Relaxed structures: Ir3RhSi4

In Ir3RhSi4, one Si atom in 16 (site 3 of 4) was replaced by Ge or In. All runs used one cell of 32 atoms, in which the atoms and the lattice relaxed.

Ir3RhSi4 (Pm), relaxed in HSE06:
{"group": "Pm", "cell": {"a": 5.56, "b": 3.098, "c": 6.382, "beta": 90.11}, "sites": [["Ir", "1a", 0.4999, 0, 0.9137], ["Ir", "1b", 0.0041, 0.5, 0.41], ["Ir", "1b", 0.5046, 0.5, 0.5023], ["Rh", "1a", 0.9993, 0, 0.0002], ["Si", "1a", 0.1851, 0, 0.6526], ["Si", "1a", 0.6856, 0, 0.2619], ["Si", "1b", 0.3173, 0.5, 0.149], ["Si", "1b", 0.8201, 0.5, 0.7672]]}

Ge substituting for Si (site 3 of 4) in Ir3RhSi4 (Pm), 1 in 16, relaxed in r2SCAN:
32
Lattice="5.5647 0 -6.292 -5.5455 0 -6.32 -5.5551 6.4307 -0.014" pbc="T T T"
Si -1.752 1.634 -11.685
Si -3.784 3.217 -10.919
Ir 0.016 1.564 -10.017
Ir -5.519 4.823 -10.013
Ir -2.763 1.562 -9.462
Ir -2.757 4.823 -9.427
Si -1.009 3.194 -8.549
Si -6.573 6.406 -8.535
Si -4.552 1.613 -7.787
Si 1.003 1.602 -7.773
Si -4.496 4.823 -7.733
Ir 2.752 0.139 -6.9
Ir -2.803 3.077 -6.914
Ir -8.345 6.393 -6.86
Rh -5.555 0.066 -6.327
Rh 0 3.15 -6.313
Rh -5.564 3.221 -6.297
Rh -5.564 6.425 -6.297
Ge -1.766 4.823 -5.469
Si -1.762 1.581 -5.379
Si -7.302 4.823 -5.382
Si 1.747 0.003 -4.629
Si -3.808 3.213 -4.643
Si -9.349 6.429 -4.627
Ir 0.006 1.651 -3.711
Ir -5.556 4.823 -3.715
Ir -2.772 1.654 -3.156
Ir -2.795 4.823 -3.125
Si -1.019 0.022 -2.243
Si -1.027 3.24 -2.215
Si -4.583 4.823 -1.441
Ir -2.8 3.253 -0.54

Ge substituting for Si (site 3 of 4) in Ir3RhSi4 (Pm), 1 in 16, relaxed in PBEsol:
32
Lattice="5.5572 0 -6.2941 -5.541 0 -6.3246 -5.5491 6.3661 -0.0153" pbc="T T T"
Si -1.745 1.618 -11.687
Si -3.786 3.185 -10.933
Ir 0.022 1.552 -10.028
Ir -5.506 4.775 -10.026
Ir -2.754 1.54 -9.462
Ir -2.746 4.775 -9.424
Si -1.016 3.163 -8.547
Si -6.568 6.341 -8.532
Si -4.549 1.591 -7.798
Si 1 1.592 -7.783
Si -4.489 4.775 -7.739
Ir 2.739 0.141 -6.909
Ir -2.81 3.043 -6.924
Ir -8.347 6.328 -6.872
Rh -5.561 0.063 -6.322
Rh -0.012 3.12 -6.307
Rh -5.569 3.187 -6.298
Rh -5.569 6.362 -6.298
Ge -1.758 4.775 -5.468
Si -1.753 1.565 -5.377
Si -7.287 4.775 -5.382
Si -3.811 3.181 -4.656
Si 1.738 0.002 -4.641
Si -9.343 6.364 -4.639
Ir 0.014 1.631 -3.718
Ir -5.54 4.775 -3.726
Ir -2.762 1.643 -3.153
Ir -2.783 4.775 -3.123
Si -1.024 0.02 -2.238
Si -1.027 3.208 -2.208
Si -4.577 4.775 -1.448
Ir -2.806 3.222 -0.547

Ge substituting for Si (site 3 of 4) in Ir3RhSi4 (Pm), 1 in 16, relaxed in HSE06:
32
Lattice="5.5796 0 -6.353 -5.5588 0 -6.3798 -5.5692 6.2417 -0.0134" pbc="T T T"
Si -1.744 1.592 -11.772
Si -3.782 3.109 -11.027
Ir 0.001 1.548 -10.116
Ir -5.554 4.681 -10.116
Ir -2.787 1.433 -9.549
Ir -2.79 4.681 -9.498
Si -1.028 3.102 -8.594
Si -6.582 6.215 -8.583
Si -4.564 1.544 -7.878
Si 1.005 1.577 -7.865
Si -4.505 4.681 -7.815
Ir 2.774 0.184 -6.974
Ir -2.795 2.936 -6.987
Ir -8.344 6.186 -6.91
Rh -5.549 0.049 -6.384
Rh 0.011 0.003 -6.36
Rh -5.558 3.118 -6.373
Rh 0.02 3.072 -6.37
Ge -1.766 4.681 -5.534
Si -1.755 1.529 -5.405
Si -7.323 4.681 -5.395
Si -3.792 0.012 -4.66
Si -3.824 3.131 -4.747
Si -3.824 6.232 -4.747
Ir -5.592 4.681 -3.756
Ir -0.009 1.573 -3.749
Ir -2.797 1.688 -3.183
Ir -2.821 4.681 -3.175
Si -1.038 0.019 -2.228
Si -1.023 3.147 -2.203
Si -4.585 4.681 -1.47
Ir -2.786 3.177 -0.531

In substituting for Si (site 3 of 4) in Ir3RhSi4 (Pm), 1 in 16, relaxed in r2SCAN:
32
Lattice="5.595 0 -6.3054 -5.6056 0 -6.36 -5.6003 6.4323 -0.0273" pbc="T T T"
Si -1.787 1.612 -11.737
Si -3.806 3.197 -10.943
Ir -0.009 1.506 -10.066
Ir -5.514 4.824 -9.967
Ir -2.805 1.433 -9.527
Ir -2.776 4.824 -9.465
Si -1.053 3.158 -8.601
Si -6.666 6.375 -8.558
Si -4.623 1.614 -7.9
Si 0.978 1.602 -7.873
Si -4.453 4.824 -7.723
Ir 2.711 0.268 -7.016
Ir -2.889 2.948 -7.044
Ir -8.43 6.391 -6.875
Rh -5.582 0.181 -6.388
Rh 0.018 3.035 -6.36
Rh -5.64 3.233 -6.326
Rh -5.64 6.415 -6.326
In -1.733 4.824 -5.555
Si -1.782 1.604 -5.405
Si -7.37 4.824 -5.403
Si -3.899 3.238 -4.697
Si -3.899 6.411 -4.697
Si -3.8 0.02 -4.61
Ir -0.004 1.71 -3.733
Ir -5.627 4.824 -3.714
Ir -2.8 1.783 -3.195
Ir -2.858 4.824 -3.079
Si -1.048 0.058 -2.268
Si -1.06 3.273 -2.198
Si -4.667 4.824 -1.4
Ir -2.824 3.257 -0.515

In substituting for Si (site 3 of 4) in Ir3RhSi4 (Pm), 1 in 16, relaxed in PBEsol:
32
Lattice="5.597 0 -6.3173 -5.6044 0 -6.3691 -5.6007 6.346 -0.0259" pbc="T T T"
Si -1.779 1.599 -11.75
Si -3.816 3.162 -10.977
Ir -0.001 1.5 -10.089
Ir -5.503 4.76 -10.004
Ir -2.798 1.427 -9.537
Ir -2.763 4.76 -9.462
Si -1.058 3.12 -8.599
Si -6.662 6.29 -8.563
Si -4.622 1.586 -7.918
Si 0.979 1.587 -7.892
Si -4.462 4.76 -7.746
Ir -2.89 2.905 -7.052
Ir 2.71 0.268 -7.026
Ir -8.435 6.292 -6.893
Rh -5.585 0.177 -6.386
Rh 0.016 2.996 -6.36
Rh -5.644 3.191 -6.334
Rh -5.644 6.328 -6.334
In -1.739 4.76 -5.549
Si -1.775 1.574 -5.407
Si -7.356 4.76 -5.397
Si -3.895 3.191 -4.716
Si -3.895 6.328 -4.716
Si -3.812 0.011 -4.634
Ir 0.002 1.673 -3.746
Ir -5.614 4.76 -3.727
Ir -2.794 1.746 -3.194
Ir -2.85 4.76 -3.079
Si -1.054 0.053 -2.256
Si -1.058 3.23 -2.194
Si -4.662 4.76 -1.409
Ir -2.831 3.227 -0.524

In substituting for Si (site 3 of 4) in Ir3RhSi4 (Pm), 1 in 16, relaxed in HSE06:
32
Lattice="5.6157 0 -6.382 -5.6158 0 -6.4278 -5.6157 6.2234 -0.0229" pbc="T T T"
Si -1.775 1.573 -11.854
Si -3.826 3.1 -11.101
Ir -0.012 1.527 -10.177
Ir -5.543 4.668 -10.092
Ir -2.822 1.402 -9.638
Ir -2.795 4.668 -9.559
Si -1.062 3.074 -8.642
Si -6.675 6.18 -8.633
Si -4.625 1.559 -7.989
Si 0.991 1.553 -7.966
Si -4.502 4.668 -7.849
Ir 2.741 0.265 -7.083
Ir -2.875 2.847 -7.106
Ir -8.431 6.148 -6.948
Rh -5.573 0.156 -6.451
Rh 0.043 2.956 -6.428
Rh -5.634 3.138 -6.409
Rh -5.634 6.197 -6.41
In -1.732 4.668 -5.576
Si -1.775 1.539 -5.449
Si -7.373 4.668 -5.418
Si -3.891 3.13 -4.791
Si -3.891 6.206 -4.791
Si -3.826 0.012 -4.696
Ir -0.012 1.585 -3.772
Ir -5.645 4.668 -3.757
Ir -2.822 1.71 -3.234
Ir -2.875 4.668 -3.129
Si -1.062 0.038 -2.237
Si -1.06 3.155 -2.205
Si -4.655 4.668 -1.439
Ir -2.816 3.187 -0.52
